Relaxed structures from a DFT study of these cases:
- HfI4 adsorbed on a full inhibitor layer of (dimethylamino)trimethylsilane (bound by SiMe3(NMe2) → SiC5H14N* + ½ H2; 2.0 per nm²) on bare W(110)
- the reaction HfI4 → HfI3* + I* at a full inhibitor layer of (dimethylamino)trimethylsilane (bound by SiMe3(NMe2) → SiC5H14N* + ½ H2; 2.0 per nm²) on bare W(110)
- the reaction HfI4 → HfI4* (between the inhibitors) at a full inhibitor layer of (dimethylamino)trimethylsilane (bound by SiMe3(NMe2) → SiC5H14N* + ½ H2; 2.0 per nm²) on bare W(110)
- the reaction [C5H14NSi]* + HfI4 → I* + [C5H14NSi]HfI3* at a full inhibitor layer of (dimethylamino)trimethylsilane (bound by SiMe3(NMe2) → SiC5H14N* + ½ H2; 2.0 per nm²) on bare W(110)
- HfI4 adsorbed on a full inhibitor layer of (dimethylamino)trimethylsilane (bound by SiMe3(NMe2) → SiC5H14N* + ½ H2; 2.0 per nm²), less one molecule per cell, on bare W(110)

They can include metastable forms and reference structures, such as a clean host or a free molecule. Learned potentials proposed many of the starting structures, and made any amorphous part.

A slab (C15H42HfI4N3Si3W84), relaxed in r2SCAN+rVV10 with the first 42 atoms held:
152
Lattice="12.9382 0 0 -5.9863 11.47 0 0 0 30" pbc="T T F"
W 3.862 0.273 6
W 11.586 0.819 6
W 6.373 1.365 6
W 1.159 1.912 6
W 8.883 2.458 6
W 3.669 3.004 6
W -1.545 3.55 6
W 6.179 4.096 6
W 0.965 4.643 6
W 8.69 5.189 6
W 3.476 5.735 6
W -1.738 6.281 6
W 5.986 6.827 6
W 0.772 7.374 6
W 8.497 7.92 6
W 3.283 8.466 6
W -1.931 9.012 6
W 5.793 9.558 6
W 0.579 10.104 6
W -4.635 10.651 6
W 3.09 11.197 6
W 0 0 8.235
W 7.724 0.546 8.235
W 2.51 1.092 8.235
W 10.235 1.639 8.235
W 5.021 2.185 8.235
W -0.193 2.731 8.235
W 7.531 3.277 8.235
W 2.317 3.823 8.235
W 10.042 4.37 8.235
W 4.828 4.916 8.235
W -0.386 5.462 8.235
W 7.338 6.008 8.235
W 2.124 6.554 8.235
W -3.09 7.101 8.235
W 4.635 7.647 8.235
W -0.579 8.193 8.235
W 7.145 8.739 8.235
W 1.931 9.285 8.235
W -3.283 9.832 8.235
W 4.441 10.378 8.235
W -0.772 10.924 8.235
W 5.805 9.547 10.443
W 3.867 0.268 10.475
W 11.584 0.822 10.467
W 6.367 1.377 10.465
W 1.168 1.917 10.476
W 8.882 2.459 10.487
W 3.67 2.984 10.467
W -1.54 3.553 10.465
W 6.185 4.114 10.472
W 0.957 4.642 10.471
W 8.686 5.184 10.488
W 3.474 5.727 10.46
W -1.744 6.266 10.482
W 5.982 6.831 10.468
W 0.774 7.385 10.482
W 8.49 7.906 10.477
W 3.281 8.471 10.477
W -1.932 9.015 10.468
W 0.582 10.11 10.489
W -4.622 10.669 10.478
W 3.07 11.185 10.472
W 0.026 0.031 12.609
W 10.268 1.648 12.611
W 5.058 2.176 12.601
W 2.299 3.867 12.617
W 4.79 4.924 12.605
W 2.13 6.585 12.618
W -3.107 7.083 12.625
W 4.6 7.671 12.601
W -0.588 8.182 12.625
W 7.134 8.77 12.604
W -3.274 9.824 12.616
W 4.438 10.356 12.614
W -0.748 10.917 12.623
W 7.761 0.508 12.669
W -0.189 2.706 12.667
W 7.553 3.259 12.662
W 9.989 4.376 12.727
W -0.399 5.459 12.652
W 7.302 6.059 12.738
W 2.509 1.091 12.77
W 1.887 9.232 12.819
C 9.399 0.269 14.301
C 0.732 3.663 14.47
H 4.22 10.901 14.495
C 8.934 3.787 14.647
H 1.798 4.104 14.57
H 7.896 3.307 14.71
H 9.952 1.125 14.769
H 0.179 4.485 14.975
N 2.495 1.352 15.147
H 4.577 1.717 15.126
H 5.076 5.782 15.142
N 7.171 6.081 15.122
H -2.804 7.298 15.125
H 9.526 3.04 15.192
N 1.942 9.313 15.201
H 12.374 0.234 15.29
H 6.136 7.911 15.313
H 7.9 8.07 15.3
H 3.598 3.166 15.361
H 6.029 4.297 15.351
H 2.705 7.355 15.428
H 3.941 8.622 15.424
H -0.172 9.516 15.393
H 0.443 7.867 15.542
H -4.245 10.859 15.46
H -2.486 11.002 15.519
H 5.935 0.294 15.563
C 3.68 2.111 15.621
C 5.976 5.354 15.614
Si 0.976 2.227 15.667
Si 8.681 5.276 15.728
C 7.07 7.458 15.661
Si 2.329 11.035 15.671
C 2.562 0.019 15.802
C 2.938 8.369 15.773
C 0.639 8.913 15.798
C -2.908 6.553 15.926
C -0.378 1 16.049
H -1.941 6.048 15.993
C 6.786 0.475 16.216
H 6.983 1.551 16.193
H 11.629 1.561 16.176
H 3.807 2.002 16.705
H 5.876 5.46 16.701
H 7.068 7.452 16.761
H 2.529 0.12 16.896
H -3.073 7.105 16.859
H 2.909 8.389 16.868
H 0.668 9.007 16.894
H -0.159 0.506 17.001
H 4.407 10.56 17.015
H 6.53 0.191 17.242
C 3.423 10.996 17.196
C 1.333 2.991 17.349
H 2.023 3.836 17.305
H 9.562 0.558 17.53
H 7.649 3.849 17.532
C 8.362 4.676 17.486
H 0.391 3.363 17.763
H 9.308 4.314 17.903
H 2.956 10.458 18.025
H 1.73 2.263 18.062
H 8.007 5.468 18.151
I -0.452 6.347 18.875
I 3.908 6.083 19.055
Hf 1.704 6.862 20.366
I 1.8 9.497 20.799
I 1.532 5.567 22.69

A slab (C15H42HfI4N3Si3W84), relaxed in r2SCAN+rVV10 with the first 42 atoms held:
152
Lattice="12.9382 0 0 -5.9863 11.47 0 0 0 30" pbc="T T F"
W 3.862 0.273 6
W 11.586 0.819 6
W 6.373 1.365 6
W 1.159 1.912 6
W 8.883 2.458 6
W 3.669 3.004 6
W -1.545 3.55 6
W 6.179 4.096 6
W 0.965 4.643 6
W 8.69 5.189 6
W 3.476 5.735 6
W -1.738 6.281 6
W 5.986 6.827 6
W 0.772 7.374 6
W 8.497 7.92 6
W 3.283 8.466 6
W -1.931 9.012 6
W 5.793 9.558 6
W 0.579 10.104 6
W -4.635 10.651 6
W 3.09 11.197 6
W 0 0 8.235
W 7.724 0.546 8.235
W 2.51 1.092 8.235
W 10.235 1.639 8.235
W 5.021 2.185 8.235
W -0.193 2.731 8.235
W 7.531 3.277 8.235
W 2.317 3.823 8.235
W 10.042 4.37 8.235
W 4.828 4.916 8.235
W -0.386 5.462 8.235
W 7.338 6.008 8.235
W 2.124 6.554 8.235
W -3.09 7.101 8.235
W 4.635 7.647 8.235
W -0.579 8.193 8.235
W 7.145 8.739 8.235
W 1.931 9.285 8.235
W -3.283 9.832 8.235
W 4.441 10.378 8.235
W -0.772 10.924 8.235
W 0.794 7.383 10.447
W 3.85 0.27 10.469
W 11.595 0.834 10.496
W 6.37 1.358 10.471
W 1.164 1.914 10.5
W 8.885 2.474 10.489
W 3.677 2.987 10.463
W -1.554 3.538 10.49
W 6.18 4.097 10.467
W 0.955 4.625 10.465
W 8.694 5.198 10.465
W 3.475 5.731 10.456
W -1.736 6.267 10.475
W 5.971 6.837 10.459
W 8.495 7.914 10.454
W 3.293 8.475 10.467
W -1.932 9.016 10.473
W 5.796 9.563 10.472
W 0.59 10.097 10.474
W -4.631 10.666 10.489
W 3.082 11.195 10.469
W 10.205 1.631 12.648
W 5.04 2.192 12.607
W 7.516 3.29 12.629
W 2.278 3.878 12.607
W 4.753 4.901 12.639
W -0.392 5.482 12.581
W 2.083 6.614 12.589
W 4.592 7.652 12.62
W -0.555 8.153 12.643
W 7.157 8.733 12.623
W -3.22 9.841 12.638
W -0.717 10.895 12.624
W 0.07 0.067 12.668
W 7.756 0.58 12.653
W 7.282 6.051 12.663
W -3.089 7.006 12.668
W 1.924 9.326 12.72
W 4.455 10.39 12.659
W 2.541 1.057 12.763
W -0.158 2.748 12.801
W 10.065 4.352 12.785
C 1.044 10.652 14.387
H 1.938 4.399 14.483
H 7.399 0.246 14.638
C 10.665 2.898 14.577
C 1.033 3.673 14.585
H -0.085 10.745 14.588
H 10.219 1.855 14.723
H 5.017 1.408 14.779
H -1.18 2.732 14.805
H 7.984 2.745 14.859
I -2.215 8.344 14.942
I 6.142 10.082 14.906
H 4.31 3.061 14.988
H 0.376 4.425 15.053
I 5.474 6.121 15.06
Hf 8.526 6.233 15.058
N 2.938 1.443 15.168
C 4.282 2.028 15.343
H 0.558 7.336 15.5
H 6.587 3.611 15.583
H -2.175 11.058 15.567
H -3.937 11.062 15.728
C 7.578 3.202 15.778
H -1.313 5.666 15.805
C 2.957 0.163 15.913
Si 1.697 2.549 15.903
H 1.91 6.305 15.954
H 3.757 11.193 16.005
Si 1.601 9.957 16.096
H -0.31 1.097 16.209
Si 10.213 3.645 16.242
C 1.346 7.204 16.242
N 8.489 4.246 16.294
N 2.23 8.351 16.261
H 4.609 2.005 16.391
H 7.471 2.39 16.51
H 8.444 0.657 16.725
C -1.618 5.086 16.677
C 2.907 11.136 16.685
C 0.426 1.585 16.846
H 3.334 4.247 16.808
H 3.073 0.332 16.994
H 4.146 8.825 17.028
H -0.711 4.693 17.148
H 3.685 7.13 17.13
H -0.686 9.503 17.11
C 2.559 3.591 17.211
H 0.884 7.006 17.226
C 3.31 8.153 17.219
H -0.244 11.205 17.224
C 0.15 10.185 17.272
H 10.838 1.53 17.448
H -2.076 5.766 17.403
I 8.056 7.982 17.396
H 0.865 0.829 17.499
H -0.088 2.3 17.49
C 10.285 2.435 17.685
H 1.811 4.23 17.691
C 8.054 4.53 17.693
H 7.084 5.028 17.677
H 3.267 10.896 17.687
H 9.297 2.117 18.012
H 3.007 2.978 17.999
H 8.759 5.189 18.195
H 7.961 3.599 18.258
H 2.986 8.284 18.265
H 0.509 10.018 18.293
H 10.768 2.912 18.542

A slab (C15H42HfI4N3Si3W84), relaxed in r2SCAN+rVV10 with the first 42 atoms held:
152
Lattice="12.9382 0 0 -5.9863 11.47 0 0 0 30" pbc="T T F"
W 3.862 0.273 6
W 11.586 0.819 6
W 6.373 1.365 6
W 1.159 1.912 6
W 8.883 2.458 6
W 3.669 3.004 6
W -1.545 3.55 6
W 6.179 4.096 6
W 0.965 4.643 6
W 8.69 5.189 6
W 3.476 5.735 6
W -1.738 6.281 6
W 5.986 6.827 6
W 0.772 7.374 6
W 8.497 7.92 6
W 3.283 8.466 6
W -1.931 9.012 6
W 5.793 9.558 6
W 0.579 10.104 6
W -4.635 10.651 6
W 3.09 11.197 6
W 0 0 8.235
W 7.724 0.546 8.235
W 2.51 1.092 8.235
W 10.235 1.639 8.235
W 5.021 2.185 8.235
W -0.193 2.731 8.235
W 7.531 3.277 8.235
W 2.317 3.823 8.235
W 10.042 4.37 8.235
W 4.828 4.916 8.235
W -0.386 5.462 8.235
W 7.338 6.008 8.235
W 2.124 6.554 8.235
W -3.09 7.101 8.235
W 4.635 7.647 8.235
W -0.579 8.193 8.235
W 7.145 8.739 8.235
W 1.931 9.285 8.235
W -3.283 9.832 8.235
W 4.441 10.378 8.235
W -0.772 10.924 8.235
W 0.79 7.38 10.445
W 5.776 9.564 10.448
W 3.85 0.265 10.48
W 11.599 0.837 10.497
W 6.364 1.354 10.479
W 1.163 1.912 10.494
W 8.883 2.464 10.478
W 3.681 2.989 10.467
W -1.554 3.54 10.488
W 6.192 4.088 10.459
W 0.96 4.628 10.473
W 8.692 5.204 10.473
W 3.484 5.733 10.461
W -1.737 6.264 10.478
W 5.982 6.828 10.469
W 8.511 7.916 10.46
W 3.286 8.462 10.465
W -1.933 9.012 10.469
W 0.585 10.097 10.475
W -4.635 10.671 10.491
W 3.068 11.194 10.458
W 10.192 1.621 12.639
W 5.015 2.188 12.617
W 7.507 3.281 12.617
W 2.275 3.842 12.587
W 4.824 4.932 12.637
W -0.378 5.475 12.585
W 2.118 6.599 12.621
W 4.616 7.668 12.638
W -0.568 8.16 12.606
W 7.105 8.745 12.604
W 4.425 10.391 12.618
W -0.744 10.895 12.633
W 0.042 0.074 12.673
W 7.743 0.589 12.659
W 10.058 4.321 12.731
W 7.361 6.011 12.66
W -3.08 7.021 12.708
W 1.9 9.335 12.722
W -3.265 9.805 12.679
W 2.523 1.061 12.772
W -0.151 2.74 12.823
C 1.059 10.635 14.418
C 10.709 2.928 14.489
H 1.966 4.289 14.507
H 7.407 0.238 14.642
C 1.005 3.668 14.594
H -0.069 10.756 14.6
H 10.264 1.888 14.675
H 4.973 1.558 14.805
H -1.148 2.78 14.774
Hf 8.169 7.882 14.91
I 5.97 10.022 14.916
H 4.178 3.168 15.03
H 0.393 4.468 15.045
I 3.989 6.298 14.994
I -2.033 8.438 15.004
N 2.888 1.472 15.175
C 4.195 2.132 15.366
H 6.577 3.501 15.466
H 7.339 5.885 15.492
H 0.549 7.364 15.556
H -2.116 11.151 15.603
H 9.492 0.098 15.733
H -1.451 5.777 15.665
H -3.879 11.048 15.723
H 7.766 2.244 15.794
C 2.973 0.203 15.926
Si 1.574 2.489 15.916
H -0.525 1.14 16.061
C 7.401 3.215 16.133
Si 10.123 3.735 16.122
N 8.455 4.207 16.072
Si 1.588 10.078 16.195
H 4.516 2.104 16.415
C 7.993 5.514 16.354
C -1.696 5.167 16.533
H 8.837 6.194 16.526
C 1.006 7.416 16.547
N 2.044 8.435 16.561
C 2.994 11.215 16.631
C 0.272 1.448 16.732
H 1.451 6.434 16.738
H -0.764 4.753 16.931
H 3.051 0.379 17.008
H 3.134 4.14 17.043
H 8.546 0.613 17.129
H 5.872 0.137 17.179
H 0.678 0.553 17.207
H 6.997 3.104 17.153
H 7.359 5.574 17.248
H -0.734 9.956 17.239
C 2.344 3.449 17.34
H -2.11 5.808 17.317
H 0.222 7.576 17.305
C 0.169 10.562 17.334
H 3.734 10.797 17.311
H 10.613 1.584 17.437
H -0.164 2.057 17.525
C 10.232 2.584 17.615
H 3.87 8.777 17.583
C 2.92 8.262 17.72
I 8.052 8.732 17.724
H 1.557 4.039 17.821
H 3.146 7.198 17.838
H 9.244 2.487 18.071
H 2.748 2.78 18.107
H 10.877 3.058 18.36
H 0.511 10.469 18.37
H 2.47 8.603 18.667

A slab (C15H42HfI4N3Si3W84), relaxed in r2SCAN+rVV10 with the first 42 atoms held:
152
Lattice="12.9382 0 0 -5.9863 11.47 0 0 0 30" pbc="T T F"
W 3.862 0.273 6
W 11.586 0.819 6
W 6.373 1.365 6
W 1.159 1.912 6
W 8.883 2.458 6
W 3.669 3.004 6
W -1.545 3.55 6
W 6.179 4.096 6
W 0.965 4.643 6
W 8.69 5.189 6
W 3.476 5.735 6
W -1.738 6.281 6
W 5.986 6.827 6
W 0.772 7.374 6
W 8.497 7.92 6
W 3.283 8.466 6
W -1.931 9.012 6
W 5.793 9.558 6
W 0.579 10.104 6
W -4.635 10.651 6
W 3.09 11.197 6
W 0 0 8.235
W 7.724 0.546 8.235
W 2.51 1.092 8.235
W 10.235 1.639 8.235
W 5.021 2.185 8.235
W -0.193 2.731 8.235
W 7.531 3.277 8.235
W 2.317 3.823 8.235
W 10.042 4.37 8.235
W 4.828 4.916 8.235
W -0.386 5.462 8.235
W 7.338 6.008 8.235
W 2.124 6.554 8.235
W -3.09 7.101 8.235
W 4.635 7.647 8.235
W -0.579 8.193 8.235
W 7.145 8.739 8.235
W 1.931 9.285 8.235
W -3.283 9.832 8.235
W 4.441 10.378 8.235
W -0.772 10.924 8.235
W 3.874 0.273 10.47
W 11.596 0.826 10.474
W 6.377 1.379 10.471
W 1.168 1.916 10.478
W 8.88 2.461 10.489
W 3.669 2.988 10.477
W -1.546 3.553 10.455
W 6.179 4.111 10.478
W 0.96 4.636 10.489
W 8.678 5.184 10.482
W 3.472 5.717 10.467
W -1.751 6.274 10.48
W 5.977 6.828 10.467
W 0.767 7.368 10.473
W 8.487 7.905 10.474
W 3.281 8.463 10.469
W -1.938 9.02 10.459
W 5.803 9.553 10.45
W 0.585 10.112 10.479
W -4.622 10.667 10.472
W 3.088 11.205 10.475
W 0.038 0.014 12.612
W 10.314 1.669 12.608
W 5.089 2.174 12.623
W 4.773 4.908 12.619
W -0.48 5.437 12.615
W -3.143 7.091 12.618
W 4.574 7.681 12.597
W 7.121 8.777 12.608
W 1.929 9.28 12.631
W -3.267 9.8 12.611
W -0.693 10.902 12.608
W 7.811 0.522 12.735
W 2.571 1.047 12.714
W -0.154 2.71 12.725
W 7.554 3.261 12.662
W 2.291 3.826 12.658
W 9.979 4.396 12.738
W 7.275 6.068 12.717
W 2.119 6.573 12.667
W -0.578 8.218 12.66
W 4.427 10.364 12.655
C 9.484 0.423 14.415
H 10.282 1.254 14.569
C 0.918 3.236 14.64
H 4.191 10.966 14.56
H 7.858 3.32 14.702
H 1.902 3.815 14.719
C 8.863 3.871 14.656
H 4.827 1.501 14.975
H 4.934 5.72 14.978
I 0.356 6.739 14.953
N 2.774 1.03 15.084
N 7.019 6.089 15.095
H 3.011 8.873 15.123
H 6.866 11.171 15.072
H 9.5 3.147 15.172
H 0.261 3.939 15.165
H -2.888 7.287 15.2
H 5.914 7.874 15.234
H -3.79 10.459 15.218
H 5.93 4.272 15.306
H 7.674 8.102 15.263
H -2.041 10.751 15.297
H 3.776 2.889 15.359
C 3.933 1.826 15.539
C 5.819 5.335 15.524
C 6.856 7.464 15.613
H 1.432 9.577 15.582
C -3.018 11.13 15.611
Si 1.255 1.774 15.719
Si 8.517 5.32 15.761
H 6.353 0.091 15.945
C -0.001 0.41 15.912
C -3.128 6.626 16.043
C 2.383 9.204 15.976
H 11.951 0.847 16.063
H 6.796 1.78 16.066
H 5.027 9.82 16.069
Si 8.813 0.454 16.172
H -2.196 6.131 16.33
C 7.016 0.785 16.463
H 2.224 8.247 16.538
H 4.136 1.654 16.604
H 5.622 5.474 16.595
H 6.834 7.473 16.714
H -3.057 11.12 16.71
H 10.404 2.284 16.79
N 3.068 10.206 16.82
H -5.735 11.29 16.801
H -3.43 7.261 16.883
C 4.487 9.795 17.02
C 9.808 1.546 17.33
H 4.524 8.767 17.397
H 6.786 0.791 17.535
C 1.567 2.378 17.475
H 2.224 3.25 17.505
H 7.422 3.879 17.529
C 8.106 4.731 17.505
H 4.966 10.454 17.739
H 0.609 2.684 17.909
H 10.488 0.985 17.971
H 9.126 2.088 17.987
H 9.031 4.43 18.004
H 1.985 1.611 18.133
H 7.668 5.529 18.112
I -0.742 9.268 18.291
Hf 1.94 9.307 18.467
I 2.747 6.804 19.121
I 2.678 10.98 20.441

A slab (C15H42HfI4N3Si3W84), relaxed in r2SCAN+rVV10 with the first 42 atoms held:
152
Lattice="12.9382 0 0 -5.9863 11.47 0 0 0 30" pbc="T T F"
W 3.862 0.273 6
W 11.586 0.819 6
W 6.373 1.365 6
W 1.159 1.912 6
W 8.883 2.458 6
W 3.669 3.004 6
W -1.545 3.55 6
W 6.179 4.096 6
W 0.965 4.643 6
W 8.69 5.189 6
W 3.476 5.735 6
W -1.738 6.281 6
W 5.986 6.827 6
W 0.772 7.374 6
W 8.497 7.92 6
W 3.283 8.466 6
W -1.931 9.012 6
W 5.793 9.558 6
W 0.579 10.104 6
W -4.635 10.651 6
W 3.09 11.197 6
W 0 0 8.235
W 7.724 0.546 8.235
W 2.51 1.092 8.235
W 10.235 1.639 8.235
W 5.021 2.185 8.235
W -0.193 2.731 8.235
W 7.531 3.277 8.235
W 2.317 3.823 8.235
W 10.042 4.37 8.235
W 4.828 4.916 8.235
W -0.386 5.462 8.235
W 7.338 6.008 8.235
W 2.124 6.554 8.235
W -3.09 7.101 8.235
W 4.635 7.647 8.235
W -0.579 8.193 8.235
W 7.145 8.739 8.235
W 1.931 9.285 8.235
W -3.283 9.832 8.235
W 4.441 10.378 8.235
W -0.772 10.924 8.235
W 3.874 0.273 10.47
W 11.596 0.826 10.474
W 6.377 1.379 10.471
W 1.167 1.916 10.478
W 8.88 2.461 10.489
W 3.668 2.988 10.477
W -1.546 3.553 10.455
W 6.179 4.111 10.478
W 0.961 4.636 10.489
W 8.678 5.184 10.482
W 3.472 5.718 10.468
W -1.751 6.274 10.48
W 5.977 6.828 10.468
W 0.767 7.369 10.473
W 8.487 7.905 10.474
W 3.281 8.463 10.468
W -1.938 9.02 10.459
W 5.802 9.553 10.451
W 0.585 10.113 10.479
W -4.622 10.667 10.473
W 3.087 11.205 10.475
W 0.038 0.015 12.613
W 10.313 1.668 12.608
W 5.089 2.173 12.623
W 4.774 4.908 12.619
W -0.48 5.437 12.614
W -3.143 7.09 12.617
W 4.574 7.681 12.598
W 7.121 8.775 12.608
W 1.929 9.281 12.63
W -3.267 9.8 12.611
W -0.693 10.902 12.608
W 7.811 0.523 12.736
W 2.571 1.046 12.716
W -0.153 2.709 12.724
W 7.554 3.261 12.661
W 2.291 3.826 12.657
W 9.979 4.397 12.737
W 7.276 6.067 12.72
W 2.119 6.573 12.666
W -0.579 8.218 12.659
W 4.427 10.364 12.654
C 9.482 0.426 14.422
H 10.278 1.259 14.572
C 0.921 3.24 14.639
H 4.192 10.972 14.563
H 7.862 3.307 14.701
H 1.906 3.818 14.718
C 8.865 3.862 14.653
H 4.826 1.502 14.976
H 4.938 5.727 14.987
I 0.354 6.738 14.951
N 2.772 1.031 15.085
N 7.024 6.083 15.1
H 3.006 8.892 15.097
H 6.877 11.168 15.071
H 9.507 3.139 15.163
H 0.265 3.945 15.164
H -2.876 7.263 15.216
H 5.929 7.873 15.241
H -3.793 10.46 15.223
H 5.925 4.272 15.304
H 7.69 8.092 15.273
H -2.045 10.75 15.3
H 3.774 2.89 15.36
C 3.932 1.827 15.54
C 5.821 5.334 15.528
C 6.868 7.458 15.621
H 1.422 9.576 15.582
C -3.022 11.132 15.614
Si 1.253 1.778 15.718
Si 8.518 5.305 15.766
H 6.356 0.099 15.936
C -0.011 0.42 15.901
H 11.939 0.865 16.017
C 2.38 9.205 15.959
H 6.801 1.785 16.095
C -3.122 6.605 16.059
H 5.026 9.826 16.058
Si 8.814 0.449 16.183
H -2.195 6.105 16.351
C 7.017 0.782 16.472
H 2.233 8.237 16.506
H 4.135 1.654 16.605
H 5.629 5.468 16.601
H 6.845 7.464 16.722
H -3.06 11.124 16.713
H 10.315 2.339 16.833
N 3.065 10.196 16.816
H -5.773 11.314 16.807
H -3.427 7.241 16.897
C 4.484 9.779 17.008
C 9.81 1.524 17.355
H 4.519 8.742 17.358
H 6.78 0.765 17.542
C 1.561 2.376 17.477
H 2.234 3.235 17.515
H 7.435 3.839 17.521
C 8.105 4.701 17.505
H 4.962 10.419 17.744
H 10.575 0.973 17.903
H 0.605 2.699 17.903
H 9.031 4.41 18.008
H 1.958 1.598 18.135
H 9.143 1.968 18.096
H 7.652 5.489 18.114
I -0.74 9.242 18.269
Hf 1.941 9.272 18.452
I 2.747 6.763 19.079
I 2.688 10.915 20.447

A slab (C15H42HfI4N3Si3W84, net moment 0.6 μB), relaxed in r2SCAN+rVV10 with the first 42 atoms held:
152
Lattice="12.9382 0 0 -5.9863 11.47 0 0 0 30" pbc="T T F"
W 3.862 0.273 6
W 11.586 0.819 6
W 6.373 1.365 6
W 1.159 1.912 6
W 8.883 2.458 6
W 3.669 3.004 6
W -1.545 3.55 6
W 6.179 4.096 6
W 0.965 4.643 6
W 8.69 5.189 6
W 3.476 5.735 6
W -1.738 6.281 6
W 5.986 6.827 6
W 0.772 7.374 6
W 8.497 7.92 6
W 3.283 8.466 6
W -1.931 9.012 6
W 5.793 9.558 6
W 0.579 10.104 6
W -4.635 10.651 6
W 3.09 11.197 6
W 0 0 8.235
W 7.724 0.546 8.235
W 2.51 1.092 8.235
W 10.235 1.639 8.235
W 5.021 2.185 8.235
W -0.193 2.731 8.235
W 7.531 3.277 8.235
W 2.317 3.823 8.235
W 10.042 4.37 8.235
W 4.828 4.916 8.235
W -0.386 5.462 8.235
W 7.338 6.008 8.235
W 2.124 6.554 8.235
W -3.09 7.101 8.235
W 4.635 7.647 8.235
W -0.579 8.193 8.235
W 7.145 8.739 8.235
W 1.931 9.285 8.235
W -3.283 9.832 8.235
W 4.441 10.378 8.235
W -0.772 10.924 8.235
W 3.874 0.273 10.469
W 11.596 0.825 10.475
W 6.377 1.379 10.471
W 1.167 1.917 10.478
W 8.88 2.461 10.49
W 3.669 2.988 10.477
W -1.546 3.553 10.455
W 6.178 4.11 10.478
W 0.96 4.637 10.489
W 8.678 5.184 10.481
W 3.472 5.717 10.467
W -1.751 6.275 10.481
W 5.977 6.828 10.467
W 0.767 7.369 10.474
W 8.487 7.905 10.474
W 3.281 8.464 10.469
W -1.938 9.02 10.459
W 5.803 9.553 10.45
W 0.585 10.112 10.479
W -4.622 10.667 10.473
W 3.087 11.205 10.476
W 0.038 0.015 12.613
W 10.313 1.668 12.609
W 5.089 2.174 12.624
W 4.772 4.907 12.619
W -0.48 5.438 12.616
W -3.144 7.091 12.619
W 4.573 7.68 12.596
W 7.121 8.777 12.608
W 1.931 9.281 12.631
W -3.267 9.799 12.611
W -0.693 10.901 12.607
W 7.811 0.522 12.736
W 2.571 1.047 12.712
W -0.154 2.711 12.724
W 7.553 3.262 12.662
W 2.291 3.826 12.658
W 9.98 4.397 12.737
W 7.274 6.068 12.716
W 2.119 6.573 12.666
W -0.577 8.219 12.659
W 4.426 10.364 12.655
C 9.481 0.419 14.418
H 10.281 1.248 14.568
C 0.92 3.234 14.639
H 4.184 10.959 14.563
H 7.861 3.323 14.703
H 1.907 3.808 14.719
C 8.863 3.877 14.652
I 0.361 6.746 14.95
H 4.828 1.493 14.972
H 4.933 5.715 14.978
N 2.772 1.024 15.074
N 7.016 6.092 15.089
H 6.881 11.154 15.052
H 9.504 3.156 15.167
H 0.266 3.939 15.165
H -2.89 7.296 15.179
H 5.902 7.872 15.232
H 3.002 8.831 15.211
H -3.792 10.452 15.198
H 5.934 4.271 15.307
H 7.662 8.109 15.25
H -2.043 10.745 15.295
H 3.776 2.881 15.36
C 3.932 1.817 15.534
C 5.82 5.334 15.522
C 6.849 7.467 15.605
H 1.443 9.618 15.581
C -3.024 11.123 15.599
Si 1.253 1.766 15.714
Si 8.517 5.328 15.757
C -0.004 0.401 15.887
H 6.363 0.113 15.95
H 11.945 0.836 16.017
C -3.132 6.641 16.028
C 2.361 9.219 16.022
H 6.814 1.801 16.071
H 5.036 9.876 16.107
Si 8.824 0.456 16.187
H -2.2 6.155 16.326
C 7.027 0.805 16.469
H 4.133 1.639 16.599
H 5.625 5.475 16.593
H 2.134 8.297 16.616
H 6.832 7.478 16.706
H -3.073 11.11 16.697
H 10.392 2.318 16.77
H -5.755 11.287 16.784
H -3.441 7.286 16.858
N 3.064 10.22 16.852
C 4.482 9.8 17.048
C 9.837 1.556 17.32
H 4.511 8.759 17.376
H 6.79 0.813 17.539
C 1.558 2.355 17.473
H 2.23 3.215 17.517
H 7.444 3.877 17.528
C 8.113 4.74 17.501
H 4.952 10.422 17.806
H 10.558 1.001 17.92
H 0.603 2.674 17.903
H 9.17 2.066 18.016
H 9.042 4.455 18.004
H 1.958 1.574 18.126
H 7.661 5.533 18.104
I -0.817 9.292 18.296
Hf 1.873 9.408 18.523
I 2.726 6.918 19.204
I 2.574 11.168 20.442
